Relaxed structures from a DFT study of one He atom in amorphous Al2SiO5

They can include metastable forms, forms that only their symmetry keeps from distorting, and reference structures, such as a clean host or a free molecule. Many lattices were held, and may come from another functional. Learned potentials proposed many of the starting structures, and made any amorphous part.

A cell of the film with one added He (28 Al, 1 He, 70 O and 14 Si atoms), relaxed in r2SCAN+rVV10:
113
Lattice="10.8917 -0.079 0.1171 -0.082 11.3773 -0.0126 0.1169 -0.006 10.499" pbc="T T T"
Si 7.966 9.813 0.133
Al 9.342 3.242 0.212
O 0.668 11.324 0.339
O 6.235 6.29 0.436
O 1.873 6.248 0.485
Al 0.283 7.688 0.627
O 1.715 8.856 0.588
O 8.295 8.256 0.657
O 10.762 2.487 0.823
O 5.278 0.774 0.886
Al 3.802 2.047 1.003
Si 0.88 10.127 1.326
O 4.074 7.541 1.367
O 7.229 10.609 1.378
O 2.102 2.112 1.453
O 8.641 4.155 1.5
O 10.413 9.107 1.552
Al 2.963 6.205 1.847
Si 6.579 0.617 1.865
O 7.435 1.972 1.875
O 4.356 5.149 2.03
Al 5.547 6.619 2.049
O 10.335 6.693 2.046
Si 0.769 2.786 2.06
Al 9.024 7.961 2.285
O 0.996 4.328 2.465
Si 7.758 3.444 2.647
O 4.319 2.381 2.728
O 1.704 10.339 2.674
O 7.055 7.414 2.76
O 6.436 4.306 3.003
Al 0.463 5.849 3.079
O 0.114 1.87 3.178
O 2.113 6.652 3.3
O 6.101 0.377 3.419
Al 4.744 3.982 3.478
O 9.086 8.638 3.865
O 8.569 3.096 3.987
O 4.991 6.907 3.954
Al 4.584 1.296 4.136
Si 6.38 7.721 4.229
Al 9.633 1.797 4.28
Al 2.214 10.093 4.279
O 5.994 9.316 4.437
O 8.657 0.357 4.572
O 3.647 11.174 4.595
O 3.512 4.831 4.705
O 10.677 5.819 4.748
Al 7.07 10.815 4.658
Al 3.25 6.741 4.833
O 2.385 2.19 4.966
O 5.176 2.765 5.011
O 3.222 8.735 5.036
O 0.816 10.286 5.309
He 8.235 5.088 5.362
O 7.411 7.387 5.433
Si 8.75 8.365 5.406
Al 4.624 9.959 5.515
O 10.538 1.388 5.81
Al 2.805 3.68 5.838
O 5.996 -0.023 5.936
Si 1.22 1.782 6.042
Si 0.111 6.65 5.996
O 8.22 9.808 5.957
O 1.709 6.994 6.113
Al 9.342 11.244 6.177
O 10.005 7.861 6.267
Al 5.499 3.482 6.571
O 4.069 6.779 6.615
O 1.206 3.311 6.738
O 6.045 5.096 6.819
Si 1 10.531 6.917
O 1.836 0.621 6.989
Al 2.953 8.196 7.095
O 4.511 9.3 7.146
O 3.86 3.463 7.257
O 10.542 5.594 7.312
Al 6.662 0.629 7.406
O 8.396 0.656 7.434
O 6.457 2.396 7.649
Si 5.188 6.176 7.642
O 1.83 9.413 7.638
O 10.371 10.718 7.56
O 8.514 4.012 7.652
Si 9.379 5.234 8.347
O 5.954 7.414 8.403
Al 0.73 3.471 8.493
O 1.946 5.088 8.515
Al 5.581 9.268 8.548
Si 7.607 3.107 8.639
O 5.758 11.181 8.651
Al 9.621 0.607 8.814
O 0.13 1.742 8.785
O 8.495 6.39 8.942
O 2.943 7.513 8.95
Al 3.414 3.927 8.962
O 4.59 5.354 8.976
Si 1.738 6.438 9.339
O 2.081 2.943 9.448
O 10.239 4.305 9.45
O 0.306 7.16 9.455
O 7.101 9.132 9.487
O 8.545 2.112 9.556
O 6.941 4.001 9.748
Al 7.32 7.302 9.799
O 4.468 9.561 9.959
O 9.098 10.792 9.973
Al 4.593 11.31 9.955
O 3.285 0.875 10.141
Al 1.47 1.462 10.235
Al 5.562 4.762 10.415
O 4.403 3.419 10.457
Al 3.4 8.344 10.512

A cell of the film with one added He (28 Al, 1 He, 70 O and 14 Si atoms), relaxed in r2SCAN+rVV10:
113
Lattice="10.8917 -0.079 0.1171 -0.082 11.3773 -0.0126 0.1169 -0.006 10.499" pbc="T T T"
Si 7.956 9.82 0.137
Al 9.337 3.245 0.214
O 0.663 11.32 0.334
O 6.228 6.283 0.436
O 1.877 6.249 0.488
Al 0.291 7.681 0.634
O 1.718 8.854 0.59
O 8.291 8.258 0.65
O 10.765 2.493 0.816
O 5.292 0.784 0.885
Al 3.799 2.05 1.006
Si 0.878 10.124 1.322
O 4.074 7.534 1.374
O 7.23 10.611 1.392
O 2.096 2.107 1.461
O 8.648 4.152 1.514
O 10.413 9.102 1.542
Si 6.584 0.622 1.875
O 7.446 1.975 1.91
Al 2.957 6.199 1.855
O 4.343 5.142 2.039
Si 0.766 2.798 2.057
Al 5.545 6.6 2.054
O 10.333 6.694 2.054
Al 9.018 7.961 2.274
O 1.015 4.341 2.443
O 4.318 2.378 2.729
Si 7.757 3.46 2.667
O 1.699 10.341 2.672
O 7.057 7.404 2.752
O 6.426 4.321 2.994
Al 0.46 5.845 3.082
O 0.084 1.915 3.184
O 2.106 6.657 3.305
O 6.096 0.368 3.424
Al 4.738 3.981 3.478
O 9.068 8.671 3.838
O 8.547 3.144 4.031
O 4.999 6.897 3.96
Al 4.582 1.293 4.136
Si 6.393 7.705 4.227
Al 9.613 1.832 4.301
Al 2.215 10.092 4.275
O 6.005 9.299 4.451
O 8.646 0.379 4.582
O 3.649 11.169 4.595
O 3.511 4.83 4.707
Al 7.074 10.808 4.659
O 10.674 5.774 4.753
Al 3.251 6.739 4.834
O 2.383 2.192 4.965
O 5.179 2.764 5.006
O 3.222 8.732 5.033
O 0.819 10.298 5.304
O 7.449 7.355 5.411
Si 8.765 8.367 5.38
Al 4.626 9.951 5.515
O 10.536 1.399 5.813
Al 2.803 3.682 5.84
O 5.997 -0.035 5.938
Si 1.219 1.785 6.044
Si 0.117 6.635 5.983
O 8.233 9.803 5.952
O 1.715 6.976 6.104
O 10.038 7.867 6.21
Al 9.342 11.253 6.175
Al 5.504 3.484 6.563
O 4.072 6.78 6.613
O 1.208 3.313 6.742
O 6.053 5.1 6.807
Si 1.003 10.537 6.912
O 1.843 0.625 6.988
Al 2.951 8.192 7.095
O 4.501 9.3 7.149
O 3.865 3.462 7.253
O 10.537 5.616 7.322
Al 6.658 0.627 7.406
O 8.392 0.653 7.436
O 6.458 2.396 7.642
O 8.516 4.011 7.632
Si 5.194 6.176 7.635
O 1.816 9.404 7.63
O 10.377 10.738 7.555
Si 9.373 5.231 8.344
O 5.955 7.417 8.398
Al 0.732 3.467 8.499
O 1.948 5.083 8.52
Si 7.613 3.106 8.626
He 9.543 8.648 8.563
Al 5.571 9.27 8.551
O 5.75 11.183 8.651
Al 9.621 0.61 8.814
O 0.133 1.74 8.786
Al 3.418 3.925 8.959
O 4.597 5.35 8.966
O 8.474 6.366 8.955
O 2.942 7.51 8.95
Si 1.74 6.433 9.342
O 2.088 2.936 9.448
O 10.235 4.3 9.445
O 0.307 7.146 9.466
O 7.083 9.136 9.5
O 8.548 2.114 9.552
O 6.949 3.996 9.741
Al 7.312 7.302 9.804
O 4.461 9.561 9.964
O 9.08 10.807 9.978
Al 4.597 11.311 9.966
O 3.286 0.872 10.156
Al 1.469 1.46 10.239
Al 5.569 4.757 10.402
O 4.405 3.421 10.458
Al 3.402 8.336 10.518

A cell of the film with one added He (28 Al, 1 He, 70 O and 14 Si atoms), relaxed in r2SCAN+rVV10:
113
Lattice="10.8917 -0.079 0.1171 -0.082 11.3773 -0.0126 0.1169 -0.006 10.499" pbc="T T T"
Si 7.989 9.807 0.135
Al 9.356 3.244 0.221
O 6.258 6.269 0.438
O 0.683 11.324 0.354
O 1.877 6.251 0.486
Al 0.312 7.679 0.629
O 1.742 8.854 0.591
O 8.315 8.248 0.655
O 10.79 2.502 0.824
O 5.331 0.79 0.878
Al 3.827 2.047 1.012
Si 0.901 10.119 1.331
O 4.091 7.496 1.353
O 7.266 10.612 1.383
O 2.123 2.118 1.467
O 8.671 4.157 1.52
O 10.434 9.097 1.547
Al 2.967 6.176 1.85
Si 6.621 0.623 1.87
O 7.48 1.978 1.913
O 10.354 6.688 2.047
Si 0.792 2.808 2.064
O 4.354 5.125 2.051
Al 5.563 6.579 2.057
Al 9.043 7.953 2.28
He 4.486 9.891 2.265
O 1.047 4.353 2.45
O 4.349 2.365 2.735
Si 7.781 3.465 2.673
O 1.718 10.332 2.682
O 7.075 7.4 2.754
O 6.447 4.324 2.996
Al 0.481 5.856 3.087
O 0.107 1.933 3.195
O 2.13 6.658 3.305
O 6.134 0.366 3.421
Al 4.758 3.972 3.484
O 9.109 8.639 3.855
O 8.566 3.146 4.04
O 5.016 6.895 3.958
Al 4.628 1.282 4.141
Si 6.411 7.702 4.228
Al 9.634 1.836 4.311
Al 2.235 10.094 4.285
O 6.028 9.297 4.454
O 8.673 0.377 4.584
O 3.674 11.17 4.601
O 3.53 4.825 4.714
Al 7.1 10.805 4.662
O 10.682 5.808 4.753
Al 3.272 6.736 4.831
O 2.396 2.19 4.973
O 5.207 2.76 5.008
O 3.245 8.732 5.036
O 0.837 10.29 5.312
O 7.461 7.351 5.417
Si 8.782 8.356 5.396
Al 4.648 9.949 5.518
O 10.552 1.397 5.825
Al 2.82 3.677 5.846
O 6.017 -0.029 5.934
O 8.247 9.801 5.945
Si 0.133 6.644 5.996
Si 1.237 1.782 6.053
O 1.732 6.983 6.109
Al 9.363 11.246 6.178
O 10.039 7.866 6.26
Al 5.527 3.482 6.566
O 4.093 6.777 6.612
O 1.227 3.309 6.752
O 6.076 5.097 6.806
Si 1.02 10.528 6.92
O 1.855 0.619 6.997
Al 2.974 8.19 7.095
O 4.529 9.295 7.151
O 3.887 3.457 7.255
O 10.568 5.597 7.318
Al 6.678 0.623 7.407
O 8.413 0.646 7.44
O 6.482 2.392 7.644
O 8.542 4.007 7.632
Si 5.216 6.173 7.633
O 1.848 9.405 7.636
O 10.39 10.715 7.561
Si 9.399 5.23 8.342
O 5.976 7.41 8.402
Al 0.752 3.461 8.508
O 1.967 5.078 8.527
Si 7.643 3.098 8.625
Al 5.598 9.264 8.554
O 5.772 11.177 8.652
Al 9.645 0.6 8.816
O 0.154 1.733 8.795
O 8.511 6.382 8.938
O 2.963 7.503 8.949
Al 3.439 3.92 8.959
O 4.62 5.342 8.963
Si 1.752 6.435 9.337
O 2.114 2.926 9.447
O 10.253 4.299 9.449
O 0.324 7.163 9.452
O 7.117 9.129 9.493
O 8.572 2.106 9.556
O 6.984 3.995 9.738
Al 7.339 7.294 9.803
O 4.489 9.553 9.969
O 9.123 10.781 9.972
Al 4.623 11.305 9.972
O 3.31 0.862 10.174
Al 1.494 1.457 10.25
Al 5.598 4.749 10.391
O 4.432 3.414 10.456
Al 3.424 8.326 10.515

A cell of the film with one added He (28 Al, 1 He, 70 O and 14 Si atoms), relaxed in r2SCAN+rVV10:
113
Lattice="10.8917 -0.079 0.1171 -0.082 11.3773 -0.0126 0.1169 -0.006 10.499" pbc="T T T"
Si 7.928 9.797 0.13
Al 9.319 3.225 0.228
O 0.648 11.301 0.339
O 6.208 6.265 0.438
O 1.844 6.254 0.469
Al 0.274 7.658 0.615
O 1.702 8.838 0.58
O 8.257 8.24 0.653
O 10.743 2.475 0.846
O 5.251 0.765 0.894
Al 3.776 2.031 1.013
Si 0.862 10.095 1.317
O 4.042 7.497 1.372
O 7.178 10.59 1.369
O 2.073 2.086 1.479
O 8.634 4.124 1.536
O 10.395 9.073 1.529
Al 2.914 6.155 1.849
Si 6.547 0.601 1.878
O 7.407 1.956 1.911
O 4.314 5.116 2.036
O 10.312 6.67 2.038
He 9.565 0.147 2.117
Si 0.767 2.83 2.064
Al 5.515 6.581 2.055
Al 9.001 7.938 2.269
O 1.065 4.386 2.384
O 4.294 2.359 2.738
Si 7.723 3.437 2.677
O 1.662 10.314 2.68
O 7.03 7.389 2.753
O 6.396 4.31 2.988
Al 0.447 5.85 3.078
O 0.086 2.051 3.263
O 2.088 6.66 3.304
O 6.072 0.35 3.43
Al 4.712 3.963 3.48
O 9.074 8.624 3.844
O 4.974 6.878 3.961
Al 4.548 1.277 4.149
O 8.483 3.12 4.057
Si 6.368 7.689 4.227
Al 9.59 1.847 4.342
Al 2.188 10.065 4.281
O 5.985 9.284 4.454
O 8.63 0.377 4.599
O 3.625 11.142 4.595
O 3.48 4.808 4.706
O 10.652 5.761 4.746
Al 7.055 10.8 4.668
Al 3.228 6.719 4.831
O 2.391 2.151 4.989
O 5.157 2.749 5.014
O 3.198 8.709 5.043
O 0.793 10.275 5.314
O 7.423 7.336 5.411
Si 8.745 8.338 5.384
Al 4.606 9.933 5.516
O 10.523 1.367 5.836
Al 2.792 3.656 5.848
O 8.214 9.782 5.939
O 5.893 11.328 5.933
Si 0.092 6.609 5.988
Si 1.211 1.753 6.056
O 1.689 6.954 6.106
O 10.001 7.834 6.241
Al 9.324 11.226 6.185
Al 5.489 3.463 6.574
O 4.051 6.755 6.611
O 1.196 3.284 6.747
O 6.033 5.079 6.817
Si 0.977 10.505 6.925
O 1.819 0.592 7.008
Al 2.935 8.172 7.088
O 4.485 9.28 7.149
O 3.849 3.44 7.265
O 10.519 5.569 7.314
Al 6.637 0.607 7.417
O 8.372 0.625 7.449
O 8.492 3.992 7.649
Si 5.169 6.154 7.64
O 1.801 9.376 7.634
O 10.349 10.694 7.571
O 6.441 2.375 7.656
Si 9.355 5.215 8.35
O 5.928 7.394 8.404
Al 0.708 3.452 8.502
O 1.926 5.066 8.512
Si 7.593 3.085 8.643
Al 5.55 9.252 8.553
O 5.723 11.166 8.66
Al 9.603 0.582 8.823
O 0.11 1.723 8.8
O 8.47 6.37 8.945
O 2.93 7.491 8.939
Al 3.393 3.905 8.967
O 4.573 5.328 8.973
Si 1.716 6.425 9.32
O 0.284 7.147 9.437
O 2.055 2.932 9.471
O 10.213 4.285 9.457
O 7.078 9.117 9.473
O 8.529 2.092 9.567
O 6.931 3.98 9.757
Al 7.291 7.283 9.799
O 4.445 9.537 9.972
O 9.071 10.775 9.987
Al 4.564 11.29 9.971
O 3.257 0.86 10.155
Al 1.444 1.445 10.253
Al 5.544 4.737 10.413
O 4.383 3.397 10.461
Al 3.384 8.306 10.516

A cell of the film with one added He (28 Al, 1 He, 70 O and 14 Si atoms), relaxed in r2SCAN+rVV10:
113
Lattice="11.0831 -0.0884 0.2983 -0.0924 10.9986 0.2826 0.3009 0.2823 11.0026" pbc="T T T"
O 2.801 7.248 0.794
Si 1.622 8.354 0.797
O 4.742 0.019 0.973
O 0.123 1.48 0.965
Si 4.131 6.327 0.957
O 0.228 7.724 1.235
Al 6.735 7.758 1.265
Al 9.538 1.322 1.43
Al 1.659 1.967 1.413
O 8.901 10.673 1.363
O 9.463 4.87 1.749
O 5.283 7.095 1.76
O 2.017 9.558 1.784
O 7.092 3.271 1.889
O 3.839 5.063 1.891
Al 9.836 6.766 1.89
O 8.394 7.82 1.855
O 6.567 9.372 2.091
O 1.8 3.537 2.3
Al 8.318 9.484 2.452
O 4.399 2.598 2.604
Si 5.459 10.488 2.568
Si 3.389 3.819 2.728
O 6.475 0.662 2.857
Al 8.518 3.865 2.864
O 2.084 0.927 2.952
O 9.191 2.148 3.001
Al 6.06 2.323 2.964
Al 2.67 10.232 3.213
O 4.331 9.918 3.517
O 9.784 6.63 3.652
Al 0.98 4.222 3.856
O 7.679 5.027 3.887
O 1.267 5.911 4.015
O 8.802 9.827 4.046
O 3.117 4.097 4.309
Al 0.094 7.104 4.338
O 0.744 2.507 4.418
O 10.085 4.069 4.4
O 0.075 8.835 4.438
Si 1.424 0.9 4.544
Al 10.052 2.22 4.577
O 6.591 2.796 4.607
O 10.846 0.314 4.784
O 2.106 10.291 4.947
Al 9.083 5.546 4.963
Si 10.04 9.817 5.034
O 5.28 6.039 5.117
Al 6.568 4.611 5.224
He 4.454 1.091 5.491
Al 3.9 4.928 5.604
Al 7.149 1.624 5.822
O 3.991 8.234 5.8
O 6.739 8.271 5.76
O 8.936 1.95 5.951
O 10.2 6.484 6.046
O 6.857 10.925 5.973
O 1.881 1.224 6.112
Si 5.343 7.425 6.077
Al 2.556 9.08 6.225
O 7.873 5.131 6.312
O 5.191 3.969 6.366
Si 7.442 9.547 6.482
O 9.201 9.662 6.52
O 2.697 5.295 6.706
O 1.182 8.124 6.903
O 6.691 2.179 7.425
Si 1.133 1.21 7.526
O 5.421 6.923 7.607
Al 10.624 6.994 7.642
Al 9.236 2.219 7.681
O 2.732 9.847 7.84
O 11.099 2.337 7.904
Si 5.666 3.386 7.853
O 0.459 5.676 8.012
O 0.247 10.773 8.019
Al 8.043 5.158 8.111
Si 2.105 5.534 8.143
O 7.422 9.393 8.097
O 9.291 3.87 8.241
Al 1.131 9.15 8.444
Al 9.575 10.095 8.431
O 8.914 6.649 8.482
O 9.005 0.744 8.568
O 4.281 3.036 8.607
O 6.513 4.495 8.614
O 2.118 1.463 8.76
O 10.515 8.397 8.79
Al 11.021 3.923 8.866
O 1.941 4.028 8.906
O 2.816 6.723 8.911
Al 4.544 7.035 9.101
Si 2.918 2.735 9.415
Al 3.497 9.984 9.402
O 4.411 0.448 9.492
O 4.829 8.81 9.491
Al 6.54 9.282 9.591
Al 9.042 7.841 9.881
O 9.088 9.67 10.11
O 1.952 9.272 10.176
Al 8.641 0.309 10.364
O 6.763 10.861 10.441
Si 5.547 0.851 10.542
O 10.766 4.17 10.547
O 4.933 6.141 10.511
O 7.288 7.977 10.513
O 6.086 2.348 10.582
O 8.158 4.77 10.608
O 8.768 2.04 11.02
O 2.97 2.558 10.998
O 9.883 6.749 10.991
Al 7.452 3.255 11.13
Si 9.641 5.132 11.106

A cell of the film with one added He (28 Al, 1 He, 70 O and 14 Si atoms), relaxed in r2SCAN+rVV10:
113
Lattice="11.0831 -0.0884 0.2983 -0.0924 10.9986 0.2826 0.3009 0.2823 11.0026" pbc="T T T"
He 1.44 5.229 0.266
O 2.936 7.405 0.818
Si 1.648 8.385 0.796
O 4.735 0 0.954
O 0.124 1.472 0.965
Si 4.168 6.351 0.971
O 0.295 7.657 1.22
Al 6.774 7.739 1.269
Al 9.539 1.33 1.421
Al 1.657 1.964 1.42
O 8.888 10.685 1.358
O 9.468 4.867 1.741
O 5.389 6.971 1.802
O 8.435 7.841 1.845
O 1.939 9.618 1.785
O 7.098 3.259 1.884
O 3.713 5.117 1.874
Al 9.866 6.763 1.88
O 6.563 9.355 2.089
O 1.776 3.524 2.32
Al 8.316 9.496 2.449
O 4.402 2.651 2.556
Si 5.441 10.467 2.554
Si 3.365 3.844 2.717
O 6.433 0.653 2.858
Al 8.52 3.863 2.856
O 2.095 0.942 2.968
O 9.193 2.147 2.998
Al 6.046 2.324 2.951
Al 2.647 10.236 3.213
O 4.305 9.878 3.483
O 9.793 6.623 3.642
Al 0.967 4.219 3.869
O 7.679 5.018 3.883
O 1.265 5.906 4.036
O 8.801 9.847 4.041
O 3.123 4.098 4.306
Al 0.092 7.104 4.341
O 0.739 2.509 4.445
O 10.082 4.066 4.4
O 0.068 8.835 4.431
Si 1.431 0.907 4.555
Al 10.048 2.216 4.578
O 6.567 2.79 4.601
O 10.852 0.317 4.791
O 2.102 10.29 4.95
Al 9.08 5.545 4.957
Si 10.039 9.823 5.03
O 5.279 6.038 5.114
Al 6.562 4.608 5.218
Al 3.897 4.93 5.602
Al 7.129 1.62 5.82
O 3.993 8.232 5.799
O 6.741 8.267 5.762
O 8.92 1.946 5.942
O 10.188 6.49 6.042
O 6.835 10.92 5.974
O 1.91 1.227 6.118
Si 5.343 7.421 6.077
Al 2.558 9.077 6.221
O 7.867 5.131 6.305
O 5.187 3.972 6.367
Si 7.438 9.548 6.482
O 9.196 9.668 6.513
O 2.699 5.3 6.707
O 1.181 8.123 6.898
O 6.671 2.171 7.422
Si 1.139 1.212 7.523
O 5.419 6.915 7.606
Al 10.621 6.995 7.638
Al 9.239 2.218 7.668
O 2.732 9.845 7.833
O 11.102 2.337 7.887
Si 5.658 3.386 7.852
O 0.457 5.679 8.009
O 0.249 10.775 8.007
Al 8.04 5.159 8.104
Si 2.103 5.538 8.142
O 7.433 9.391 8.097
O 9.289 3.869 8.226
Al 1.132 9.154 8.438
Al 9.573 10.098 8.423
O 8.913 6.648 8.48
O 9.005 0.746 8.558
O 4.273 3.047 8.613
O 6.514 4.488 8.613
O 2.11 1.466 8.767
O 10.514 8.4 8.782
Al 11.018 3.923 8.854
O 1.933 4.03 8.902
O 2.815 6.723 8.917
Al 4.544 7.039 9.101
Si 2.911 2.74 9.419
Al 3.503 9.987 9.392
O 4.413 0.454 9.478
O 4.838 8.816 9.473
Al 6.546 9.283 9.59
Al 9.048 7.844 9.876
O 9.096 9.676 10.107
O 1.956 9.283 10.169
Al 8.642 0.315 10.356
O 6.766 10.863 10.434
Si 5.547 0.849 10.532
O 10.745 4.156 10.532
O 4.935 6.156 10.517
O 7.296 7.982 10.514
O 6.084 2.346 10.583
O 8.149 4.778 10.607
O 8.772 2.047 11.006
O 2.962 2.567 11.002
O 9.89 6.748 10.985
Al 7.452 3.257 11.122
Si 9.636 5.131 11.098

A cell of the film with one added He (28 Al, 1 He, 70 O and 14 Si atoms), relaxed in r2SCAN+rVV10:
113
Lattice="11.0831 -0.0884 0.2983 -0.0924 10.9986 0.2826 0.3009 0.2823 11.0026" pbc="T T T"
O 2.832 7.273 0.77
Si 1.633 8.357 0.791
Si 4.143 6.324 0.942
O 4.741 0.01 0.967
O 0.121 1.477 0.963
O 0.249 7.705 1.237
Al 6.747 7.757 1.259
Al 9.536 1.325 1.424
Al 1.656 1.968 1.412
O 8.896 10.678 1.357
O 9.465 4.872 1.745
O 5.309 7.065 1.751
O 8.406 7.829 1.847
O 2.017 9.561 1.783
O 7.094 3.275 1.884
O 3.808 5.075 1.881
Al 9.844 6.767 1.887
O 6.566 9.367 2.093
O 1.791 3.535 2.304
Al 8.318 9.49 2.448
O 4.397 2.61 2.586
Si 5.461 10.491 2.564
Si 3.381 3.825 2.723
O 6.478 0.669 2.841
Al 8.521 3.867 2.862
O 2.085 0.931 2.952
O 9.188 2.146 2.996
Al 6.056 2.328 2.954
Al 2.673 10.238 3.211
He 3.267 7.44 3.456
O 4.335 9.932 3.521
O 9.778 6.629 3.649
Al 0.965 4.214 3.855
O 7.673 5.024 3.886
O 1.247 5.898 4.027
O 8.805 9.837 4.04
O 3.122 4.101 4.305
Al 0.085 7.103 4.339
O 0.738 2.506 4.425
O 10.072 4.064 4.395
O 0.072 8.833 4.435
Si 1.428 0.901 4.544
Al 10.045 2.213 4.574
O 6.575 2.793 4.605
O 10.85 0.313 4.788
O 2.107 10.288 4.944
Al 9.076 5.546 4.962
Si 10.04 9.818 5.031
O 5.276 6.044 5.12
Al 6.563 4.609 5.223
Al 3.899 4.928 5.604
Al 7.134 1.619 5.819
O 4.011 8.25 5.835
O 6.751 8.263 5.762
O 8.925 1.946 5.946
O 10.188 6.488 6.045
O 6.841 10.919 5.961
O 1.903 1.228 6.108
Si 5.354 7.423 6.089
Al 2.563 9.086 6.229
O 7.869 5.128 6.311
O 5.189 3.973 6.37
Si 7.44 9.549 6.478
O 9.197 9.668 6.515
O 2.696 5.299 6.702
O 1.186 8.127 6.9
O 6.669 2.163 7.42
Si 1.141 1.212 7.517
O 5.442 6.91 7.614
Al 10.622 6.995 7.639
Al 9.247 2.22 7.671
O 2.728 9.857 7.841
O 11.107 2.341 7.888
Si 5.662 3.381 7.852
O 0.459 5.681 8.009
O 0.248 10.778 8.005
Al 8.043 5.157 8.112
Si 2.106 5.539 8.14
O 7.423 9.4 8.093
O 9.296 3.869 8.234
Al 1.13 9.156 8.439
Al 9.574 10.101 8.424
O 8.914 6.649 8.482
O 9.007 0.749 8.562
O 4.277 3.042 8.611
O 6.522 4.477 8.617
O 2.115 1.467 8.759
O 10.513 8.402 8.781
Al 11.024 3.925 8.86
O 1.939 4.032 8.902
O 2.82 6.726 8.907
Al 4.548 7.034 9.097
Si 2.915 2.739 9.415
Al 3.497 9.985 9.401
O 4.411 0.45 9.491
O 4.83 8.811 9.483
Al 6.54 9.286 9.586
Al 9.045 7.845 9.876
O 9.093 9.676 10.104
O 1.949 9.278 10.173
Al 8.641 0.314 10.358
O 6.764 10.862 10.438
Si 5.547 0.851 10.54
O 10.767 4.173 10.542
O 4.94 6.129 10.499
O 7.292 7.983 10.507
O 6.085 2.348 10.586
O 8.161 4.775 10.603
O 8.77 2.045 11.012
O 2.965 2.562 10.998
O 9.888 6.753 10.988
Al 7.453 3.26 11.123
Si 9.643 5.136 11.102

A cell of the film with one added He (28 Al, 1 He, 70 O and 14 Si atoms), relaxed in r2SCAN+rVV10:
113
Lattice="11.0831 -0.0884 0.2983 -0.0924 10.9986 0.2826 0.3009 0.2823 11.0026" pbc="T T T"
O 2.793 7.217 0.803
Si 1.63 8.339 0.787
O 4.742 0.015 0.967
O 0.086 1.549 1.049
Si 4.14 6.321 0.958
O 0.226 7.728 1.225
Al 6.738 7.763 1.26
Al 1.65 1.99 1.426
O 8.901 10.68 1.362
Al 9.502 1.336 1.456
O 9.455 4.866 1.746
O 5.28 7.113 1.754
O 2.028 9.551 1.767
O 7.066 3.284 1.881
O 3.884 5.053 1.899
Al 9.838 6.765 1.886
O 8.397 7.822 1.853
O 6.572 9.376 2.087
O 1.811 3.56 2.302
Al 8.321 9.486 2.449
O 4.387 2.583 2.608
Si 5.462 10.49 2.563
Si 3.398 3.821 2.735
O 6.478 0.666 2.846
O 2.088 0.926 2.94
Al 8.492 3.872 2.854
O 9.14 2.159 3.026
Al 6.05 2.323 2.963
Al 2.675 10.232 3.198
O 4.335 9.92 3.513
O 9.789 6.627 3.647
Al 0.981 4.23 3.859
O 7.678 5.029 3.893
O 1.274 5.92 4.016
O 8.802 9.839 4.041
O 3.124 4.101 4.314
Al 0.094 7.108 4.337
O 0.747 2.507 4.405
O 10.099 4.075 4.413
O 0.068 8.838 4.436
Si 1.43 0.901 4.53
Al 10.049 2.229 4.575
O 6.572 2.8 4.609
O 10.849 0.318 4.785
O 2.105 10.286 4.932
Al 9.088 5.544 4.964
Si 10.038 9.824 5.033
O 5.284 6.04 5.115
Al 6.567 4.613 5.23
Al 3.903 4.934 5.607
Al 7.139 1.627 5.821
O 3.994 8.23 5.794
O 6.741 8.274 5.754
O 8.929 1.952 5.948
O 10.198 6.49 6.044
O 6.841 10.928 5.962
O 1.911 1.231 6.092
Si 5.347 7.426 6.074
Al 2.56 9.079 6.211
O 7.877 5.127 6.314
O 5.191 3.979 6.377
Si 7.434 9.555 6.476
O 9.193 9.673 6.516
O 2.691 5.295 6.7
O 1.188 8.12 6.894
O 6.673 2.169 7.424
Si 1.146 1.21 7.498
O 5.428 6.92 7.603
Al 10.626 6.995 7.639
Al 9.251 2.219 7.672
O 2.739 9.845 7.828
O 11.111 2.338 7.881
Si 5.663 3.384 7.857
O 0.46 5.681 8.013
O 0.255 10.772 7.979
Al 8.047 5.155 8.114
Si 2.106 5.534 8.14
O 7.414 9.401 8.089
O 9.298 3.866 8.238
Al 1.14 9.147 8.429
Al 9.58 10.1 8.423
O 8.917 6.65 8.481
O 9.018 0.751 8.571
O 4.277 3.044 8.615
O 6.52 4.485 8.619
O 2.12 1.461 8.742
O 10.52 8.402 8.785
Al 11.028 3.923 8.86
O 1.935 4.026 8.899
O 2.828 6.714 8.91
Al 4.555 7.029 9.099
Si 2.91 2.731 9.41
Al 3.506 9.974 9.39
O 4.407 0.444 9.489
O 4.837 8.804 9.488
Al 6.547 9.284 9.589
Al 9.046 7.842 9.878
O 9.082 9.672 10.1
O 1.972 9.243 10.161
Al 8.638 0.314 10.363
O 6.763 10.864 10.437
Si 5.543 0.849 10.537
O 10.766 4.168 10.541
O 4.942 6.137 10.511
O 7.292 7.976 10.51
O 6.073 2.349 10.577
O 8.159 4.772 10.6
He 0.28 11.072 10.571
O 8.751 2.044 11.028
O 2.941 2.547 10.992
O 9.885 6.747 10.989
Al 7.436 3.264 11.121
Si 9.641 5.13 11.101
